Relaxed surfaces of MgIn2Se4 (R-3m)

Miller indices refer to the conventional cell with roughly a = 4.0 Å, c = 39.5 Å. A slab's termination, or an adsorbate's site, needn't be the most stable one. Unless it was free, the lattice is the bulk crystal's, which may come from another functional.

A (0001) slab (2 In, 1 Mg and 4 Se atoms), relaxed in r2SCAN+rVV10:
7
Lattice="4.0223 0 0 -2.0111 3.4834 0 0 0 24.3879" pbc="T T F"
Se 0 0 7.09
In 2.011 1.161 8.333
Se 2.011 1.161 10.828
Mg 0 0 12.194
Se 0 2.322 13.56
In 0 2.322 16.055
Se 0 0 17.298

A (0001) slab (4 In, 2 Mg and 8 Se atoms), relaxed in r2SCAN+rVV10 with the first 8 atoms held:
14
Lattice="4.0223 0 0 -2.0111 3.4834 0 0 0 37.4056" pbc="T T F"
Mg 0 0 12.194
Se 0 2.322 13.528
In 0 2.322 16.006
Se 0 0 17.218
Se 0 2.322 20.188
In 0 0 21.399
Se 0 0 23.878
Mg 0 2.322 25.212
Se 0 0 7.081
In 2.011 1.161 8.323
Se 2.011 1.161 10.818
Se 2.011 1.161 26.588
In 2.011 1.161 29.083
Se 0 2.322 30.325
